Relaxed structures from a DFT study of C5Me5H adsorbed on α-cristobalite SiO2(101) with 4.9 single silanols per nm²

They can include metastable forms and reference structures, such as a clean host or a free molecule. Learned potentials proposed many of the starting structures, and made any amorphous part.

A slab (C10H32O64Si32), relaxed in r2SCAN+rVV10 with the first 40 atoms held:
138
Lattice="12.8567 0 0 -2.0524 12.6918 0 0 0 29" pbc="T T F"
H 7.08 2.814 5
H 3.353 5.987 5
H -0.375 9.16 5
H 8.755 12.333 5
H 1.73 0.184 5.474
H 10.859 3.357 5.474
H 7.132 6.53 5.474
H 3.405 9.703 5.474
O 5.86 1.102 6.332
O 2.133 4.275 6.332
O 11.262 7.448 6.332
O 7.535 10.621 6.332
Si 6.589 2.542 6.355
Si 2.862 5.715 6.355
Si -0.866 8.888 6.355
Si 8.264 12.061 6.355
Si 2.254 0.294 6.843
O 9.267 0.518 6.773
Si 11.383 3.467 6.843
O 5.539 3.691 6.773
Si 7.656 6.64 6.843
O 1.812 6.864 6.773
Si 3.929 9.813 6.843
O 10.941 10.037 6.773
O 0 2.816 6.898
O 9.129 5.989 6.898
O 5.402 9.162 6.898
O 1.675 12.335 6.898
Si 5.232 0.017 7.345
O 2.383 1.84 7.29
Si 1.505 3.19 7.345
O 11.512 5.013 7.29
Si 10.634 6.363 7.345
O 7.785 8.186 7.29
Si 6.907 9.536 7.345
O 4.058 11.358 7.29
O 7.806 2.577 7.414
O 4.078 5.75 7.414
O 0.351 8.923 7.414
O 9.48 12.096 7.414
Si 1.646 8.065 7.849
Si 9.105 1.718 7.856
O 10.408 2.673 7.864
Si 5.377 4.894 7.858
O 6.683 5.845 7.864
O 2.953 9.014 7.866
Si 10.781 11.239 7.851
O -0.774 12.195 7.862
O 5.268 0.647 8.827
O 1.533 3.825 8.826
O 10.648 6.992 8.829
O 6.95 10.162 8.829
O 1.395 7.495 9.339
O 8.906 1.157 9.36
O 5.18 4.361 9.373
O 10.602 10.671 9.352
O 0.04 2.158 10.208
O 5.48 8.48 10.204
O 1.764 11.645 10.222
Si 4.594 0.375 10.261
Si 0.845 3.563 10.256
O 9.196 5.325 10.257
Si 9.982 6.745 10.274
Si 6.279 9.892 10.268
O 3.566 1.578 10.583
O -0.165 4.774 10.595
O 8.969 7.95 10.616
O 5.256 11.104 10.584
Si 9.361 1.348 10.905
Si 5.621 4.548 10.923
Si 1.903 7.671 10.864
Si 11.063 10.888 10.89
O 3.372 7.031 11.013
O 10.84 0.754 11.146
O 7.098 3.946 11.167
O -0.322 10.28 11.151
O 9.455 2.91 11.311
Si 4.888 7.489 11.346
O 2.035 9.227 11.28
O -1.679 12.456 11.268
O 5.742 0.383 11.4
Si 12.387 1.135 11.366
O 1.992 3.545 11.397
Si 8.648 4.305 11.399
O 5.717 6.099 11.373
O 11.148 6.755 11.395
O 7.421 9.897 11.412
Si 1.233 10.625 11.374
Si 3.324 2.691 11.735
Si 5.015 12.206 11.746
O 8.32 0.536 11.84
O 4.571 3.713 11.831
Si -0.396 5.886 11.751
O 0.88 6.88 11.841
Si 8.768 9.072 11.777
O 10.001 10.118 11.824
O 5.023 8.352 12.709
O -0.239 1.85 12.817
O 1.482 11.33 12.827
O 8.854 5.01 12.859
O 3.008 1.927 13.143
H 2.395 11.289 13.149
O 4.688 11.437 13.144
H 3.296 1.008 13.213
H 0.659 1.784 13.169
H 9.761 5.017 13.197
O -0.727 5.149 13.165
H 8.562 7.404 13.233
O 8.633 8.364 13.227
H 4.978 10.513 13.184
H -0.42 4.24 13.27
H 4.925 7.921 13.588
H 2.314 5.385 13.714
H 6.466 3.734 14.142
H 2.288 7.943 14.317
H 6.887 6.447 14.544
H 4.871 3.152 14.624
H 2.848 3.958 14.613
C 2.715 5.038 14.673
C 5.689 3.811 14.909
C 3.992 5.733 15.002
C 5.239 5.217 15.082
H 6.731 9.134 15.174
C 4.049 7.182 15.28
C 2.833 8.046 15.261
H 1.945 5.244 15.421
C 6.207 6.324 15.403
H 3.074 9.1 15.401
C 5.335 7.548 15.516
H 5.144 9.68 15.742
H 6.129 3.423 15.834
C 5.892 8.891 15.834
H 2.135 7.755 16.051
H 7.676 5.175 16.516
C 7.062 6.067 16.646
H 7.728 6.909 16.841
H 6.278 8.93 16.858
H 6.422 5.922 17.519

A slab (C10H32O64Si32), relaxed in r2SCAN+rVV10 with the first 40 atoms held:
138
Lattice="12.8567 0 0 -2.0524 12.6918 0 0 0 29" pbc="T T F"
H 7.08 2.814 5
H 3.353 5.987 5
H -0.375 9.16 5
H 8.755 12.333 5
H 1.73 0.184 5.474
H 10.859 3.357 5.474
H 7.132 6.53 5.474
H 3.405 9.703 5.474
O 5.86 1.102 6.332
O 2.133 4.275 6.332
O 11.262 7.448 6.332
O 7.535 10.621 6.332
Si 6.589 2.542 6.355
Si 2.862 5.715 6.355
Si -0.866 8.888 6.355
Si 8.264 12.061 6.355
Si 2.254 0.294 6.843
O 9.267 0.518 6.773
Si 11.383 3.467 6.843
O 5.539 3.691 6.773
Si 7.656 6.64 6.843
O 1.812 6.864 6.773
Si 3.929 9.813 6.843
O 10.941 10.037 6.773
O 0 2.816 6.898
O 9.129 5.989 6.898
O 5.402 9.162 6.898
O 1.675 12.335 6.898
Si 5.232 0.017 7.345
O 2.383 1.84 7.29
Si 1.505 3.19 7.345
O 11.512 5.013 7.29
Si 10.634 6.363 7.345
O 7.785 8.186 7.29
Si 6.907 9.536 7.345
O 4.058 11.358 7.29
O 7.806 2.577 7.414
O 4.078 5.75 7.414
O 0.351 8.923 7.414
O 9.48 12.096 7.414
Si 10.775 11.238 7.848
Si 9.107 1.72 7.852
O 10.408 2.677 7.862
Si 5.377 4.89 7.853
O 6.679 5.847 7.864
Si 1.65 8.066 7.853
O 2.954 9.018 7.865
O -0.774 12.188 7.866
O 5.285 0.658 8.821
O 1.535 3.824 8.829
O 10.67 7.004 8.823
O 6.895 10.165 8.835
O 5.183 4.299 9.345
O 10.534 10.666 9.338
O 8.937 1.15 9.353
O 1.445 7.509 9.357
O 0.107 2.131 10.237
O 9.2 5.333 10.21
O 1.786 11.654 10.193
Si 4.615 0.386 10.256
Si 0.881 3.554 10.273
Si 9.994 6.744 10.258
O 5.487 8.514 10.312
Si 6.265 9.937 10.304
O 3.573 1.581 10.571
O -0.143 4.752 10.625
O 8.98 7.948 10.601
O 5.261 11.143 10.68
Si 9.416 1.367 10.886
Si 5.662 4.498 10.88
Si 1.923 7.696 10.893
Si 11.058 10.843 10.856
O -0.324 10.204 10.992
O 10.885 0.748 11.14
O 7.143 3.903 11.112
O 3.391 7.076 11.115
O 9.541 2.936 11.258
O 5.761 6.063 11.253
O 2.025 9.254 11.322
Si 1.197 10.644 11.313
O -1.657 12.399 11.268
O 5.749 0.408 11.402
Si 12.436 1.097 11.377
O 2.04 3.562 11.404
Si 8.684 4.299 11.354
O 11.15 6.74 11.391
Si 4.935 7.443 11.4
O 7.46 9.947 11.394
Si 3.362 2.686 11.738
O 8.359 0.611 11.837
O 4.627 3.69 11.829
Si -0.383 5.885 11.755
O 0.879 6.894 11.84
Si 8.763 9.066 11.755
O 10.045 10.053 11.839
Si 5.046 12.294 11.812
O 1.366 11.46 12.709
O -0.179 1.778 12.841
O 8.89 5.011 12.81
O 5.079 8.041 12.901
O 3.045 1.911 13.139
H 3.34 0.99 13.168
H 0.735 1.748 13.158
H 9.783 4.952 13.175
O -0.714 5.181 13.188
H 5.969 8.26 13.203
O 8.454 8.339 13.177
H -0.37 4.292 13.329
H 8.69 7.407 13.254
H -0.587 8.64 13.283
O 4.902 11.69 13.303
H 1.059 11.021 13.534
H 4.053 11.321 13.569
H 2.203 8.764 13.9
C -0.715 8.867 14.347
H 11.238 9.467 14.446
H -0.893 7.907 14.844
C 1.846 8.899 14.934
C 0.483 9.545 14.91
H 4.668 9.283 15.001
H 1.218 6.825 15.07
H 1.828 0.058 15.222
H -1.445 11.473 15.228
C 0.578 10.775 15.479
H 2.876 7.112 15.601
C 1.866 7.523 15.604
C 2.721 9.927 15.605
C -0.501 11.789 15.668
H 4.243 0.459 15.901
C 4.16 9.674 15.885
C 1.973 11.015 15.902
H 4.681 10.574 16.206
C 2.404 12.29 16.542
H 1.522 7.598 16.638
H 4.279 8.92 16.671
H -0.672 11.985 16.731
H 3.471 12.295 16.759
H 1.869 12.464 17.481

A slab (C10H32O64Si32), relaxed in r2SCAN+rVV10 with the first 40 atoms held:
138
Lattice="12.8567 0 0 -2.0524 12.6918 0 0 0 29" pbc="T T F"
H 7.08 2.814 5
H 3.353 5.987 5
H -0.375 9.16 5
H 8.755 12.333 5
H 1.73 0.184 5.474
H 10.859 3.357 5.474
H 7.132 6.53 5.474
H 3.405 9.703 5.474
O 5.86 1.102 6.332
O 2.133 4.275 6.332
O 11.262 7.448 6.332
O 7.535 10.621 6.332
Si 6.589 2.542 6.355
Si 2.862 5.715 6.355
Si -0.866 8.888 6.355
Si 8.264 12.061 6.355
Si 2.254 0.294 6.843
O 9.267 0.518 6.773
Si 11.383 3.467 6.843
O 5.539 3.691 6.773
Si 7.656 6.64 6.843
O 1.812 6.864 6.773
Si 3.929 9.813 6.843
O 10.941 10.037 6.773
O 0 2.816 6.898
O 9.129 5.989 6.898
O 5.402 9.162 6.898
O 1.675 12.335 6.898
Si 5.232 0.017 7.345
O 2.383 1.84 7.29
Si 1.505 3.19 7.345
O 11.512 5.013 7.29
Si 10.634 6.363 7.345
O 7.785 8.186 7.29
Si 6.907 9.536 7.345
O 4.058 11.358 7.29
O 7.806 2.577 7.414
O 4.078 5.75 7.414
O 0.351 8.923 7.414
O 9.48 12.096 7.414
Si 10.776 11.238 7.848
Si 9.107 1.72 7.852
O 10.408 2.676 7.862
Si 5.377 4.89 7.853
O 6.679 5.847 7.864
Si 1.65 8.066 7.853
O 2.954 9.019 7.865
O -0.774 12.188 7.866
O 5.283 0.658 8.821
O 1.536 3.825 8.828
O 10.671 7.004 8.823
O 6.896 10.167 8.834
O 5.184 4.297 9.344
O 10.54 10.666 9.34
O 8.936 1.152 9.354
O 1.449 7.505 9.356
O 0.112 2.131 10.237
O 9.203 5.333 10.213
O 1.785 11.659 10.199
Si 4.615 0.39 10.258
Si 0.882 3.555 10.273
Si 9.996 6.744 10.259
O 5.483 8.517 10.306
Si 6.263 9.938 10.303
O 3.577 1.587 10.575
O -0.146 4.751 10.623
O 8.982 7.949 10.603
O 5.26 11.145 10.68
Si 9.417 1.368 10.887
Si 5.664 4.5 10.878
Si 1.926 7.694 10.892
Si 11.06 10.844 10.86
O -0.322 10.207 11.005
O 10.887 0.751 11.138
O 7.145 3.903 11.112
O 3.394 7.075 11.12
O 5.768 6.066 11.245
O 9.541 2.936 11.261
O 2.028 9.253 11.314
Si 1.202 10.644 11.317
O -1.657 12.4 11.272
O 5.753 0.413 11.401
Si 12.438 1.099 11.378
O 2.041 3.568 11.403
Si 8.685 4.299 11.356
O 11.153 6.741 11.393
Si 4.939 7.444 11.397
O 7.458 9.945 11.394
Si 3.363 2.693 11.739
O 8.364 0.608 11.838
O 4.628 3.697 11.83
Si -0.381 5.884 11.755
O 0.882 6.892 11.838
Si 8.762 9.067 11.756
O 10.044 10.055 11.841
Si 5.047 12.295 11.812
O 1.384 11.454 12.715
O -0.178 1.783 12.841
O 8.89 5.011 12.812
O 5.093 8.041 12.897
O 3.043 1.922 13.141
H 3.356 1.008 13.184
H 0.735 1.752 13.16
H 9.783 4.954 13.178
O -0.709 5.178 13.187
H 5.987 8.25 13.195
O 8.45 8.339 13.177
H -0.377 4.283 13.32
H 8.693 7.409 13.256
H -0.499 8.638 13.307
O 4.902 11.694 13.304
H 1.091 11.009 13.542
H 4.054 11.322 13.569
H 2.292 8.789 13.892
C -0.622 8.867 14.37
H -1.526 9.468 14.472
H -0.799 7.909 14.87
C 1.945 8.908 14.932
C 0.578 9.546 14.929
H 1.335 6.828 15.046
H 4.765 9.291 14.989
H 1.912 0.054 15.265
H -1.355 11.463 15.276
C 0.673 10.774 15.505
H 2.997 7.121 15.56
C 1.984 7.524 15.582
C 2.821 9.935 15.602
C -0.408 11.781 15.71
H 4.327 0.464 15.931
C 4.262 9.687 15.873
C 2.071 11.018 15.914
H 4.785 10.591 16.183
H 1.652 7.58 16.621
C 2.504 12.29 16.56
H 4.388 8.941 16.666
H -0.57 11.971 16.775
H 3.574 12.299 16.759
H 1.983 12.45 17.509

A slab (C10H32O64Si32), relaxed in r2SCAN+rVV10 with the first 40 atoms held:
138
Lattice="12.8567 0 0 -2.0524 12.6918 0 0 0 29" pbc="T T F"
H 7.08 2.814 5
H 3.353 5.987 5
H -0.375 9.16 5
H 8.755 12.333 5
H 1.73 0.184 5.474
H 10.859 3.357 5.474
H 7.132 6.53 5.474
H 3.405 9.703 5.474
O 5.86 1.102 6.332
O 2.133 4.275 6.332
O 11.262 7.448 6.332
O 7.535 10.621 6.332
Si 6.589 2.542 6.355
Si 2.862 5.715 6.355
Si -0.866 8.888 6.355
Si 8.264 12.061 6.355
Si 2.254 0.294 6.843
O 9.267 0.518 6.773
Si 11.383 3.467 6.843
O 5.539 3.691 6.773
Si 7.656 6.64 6.843
O 1.812 6.864 6.773
Si 3.929 9.813 6.843
O 10.941 10.037 6.773
O 0 2.816 6.898
O 9.129 5.989 6.898
O 5.402 9.162 6.898
O 1.675 12.335 6.898
Si 5.232 0.017 7.345
O 2.383 1.84 7.29
Si 1.505 3.19 7.345
O 11.512 5.013 7.29
Si 10.634 6.363 7.345
O 7.785 8.186 7.29
Si 6.907 9.536 7.345
O 4.058 11.358 7.29
O 7.806 2.577 7.414
O 4.078 5.75 7.414
O 0.351 8.923 7.414
O 9.48 12.096 7.414
Si 5.373 4.892 7.848
Si 9.105 1.721 7.854
O 10.41 2.673 7.864
O 6.68 5.842 7.866
Si 1.652 8.066 7.853
O 2.954 9.022 7.862
Si 10.779 11.237 7.856
O -0.774 12.191 7.864
O 5.264 0.653 8.826
O 1.514 3.817 8.831
O 10.676 6.991 8.828
O 6.938 10.168 8.828
O 5.129 4.317 9.337
O 8.906 1.177 9.364
O 1.477 7.501 9.355
O 10.579 10.671 9.357
O 9.213 5.31 10.212
O 5.502 8.467 10.229
O 1.73 11.67 10.205
Si 4.578 0.388 10.255
O 0.073 2.151 10.268
Si 0.856 3.572 10.281
Si 10.01 6.722 10.269
Si 6.272 9.893 10.266
O 3.562 1.593 10.594
O -0.157 4.778 10.628
O 8.985 7.931 10.587
O 5.239 11.089 10.601
Si 9.362 1.366 10.907
Si 5.638 4.491 10.861
Si 1.943 7.714 10.893
Si 11.044 10.863 10.899
O 7.109 3.853 11.016
O 10.832 0.755 11.147
O -0.333 10.265 11.131
O 3.414 7.105 11.151
Si 8.626 4.308 11.345
O 5.771 6.047 11.276
O 2.057 9.281 11.277
O -1.715 12.424 11.301
O 5.727 0.378 11.396
Si 12.379 1.122 11.402
O 9.456 2.918 11.355
O 2.029 3.579 11.396
O 11.155 6.728 11.408
Si 4.969 7.445 11.378
O 7.426 9.908 11.4
Si 1.211 10.651 11.361
Si 8.749 9.037 11.747
Si 5.003 12.215 11.74
O 8.309 0.541 11.822
Si 3.339 2.705 11.751
O 4.616 3.698 11.836
Si -0.355 5.906 11.783
O 0.883 6.944 11.831
O 10.006 10.051 11.84
O 8.774 5.143 12.725
O 5.223 8.139 12.834
O 1.427 11.376 12.811
O 12.556 1.807 12.869
H 6.138 8.107 13.147
O 8.416 8.273 13.148
H 3.267 1.035 13.237
H 0.606 1.909 13.188
O 3.028 1.968 13.168
O -0.471 5.222 13.245
H 8.724 7.357 13.206
H 2.319 11.31 13.176
O 4.692 11.489 13.166
H 12.015 4.334 13.286
H 5.01 10.585 13.276
H 8.585 4.704 13.585
H 7.615 2.253 13.715
H 9.569 0.295 13.963
H 5.878 4.383 14.055
C 7.788 2.384 14.797
C 9.809 0.718 14.941
H 10.893 0.721 15.05
C 6.348 4.563 15.027
C 9.232 2.078 15.103
C 7.645 3.842 15.15
H 6.462 5.641 15.151
H 6.944 0.436 15.258
H 5.767 1.752 15.285
H 10.019 6.081 15.422
C 6.795 1.48 15.534
C 9.831 3.2 15.563
C 8.845 4.298 15.595
H 11.696 4.271 15.593
H 9.399 0.025 15.686
H 11.857 2.518 15.753
H 5.63 4.221 15.78
C 11.239 3.374 16.021
C 9.202 5.678 16.031
H 8.357 6.363 15.967
H 6.926 1.58 16.614
H 11.289 3.492 17.108
H 9.559 5.681 17.065
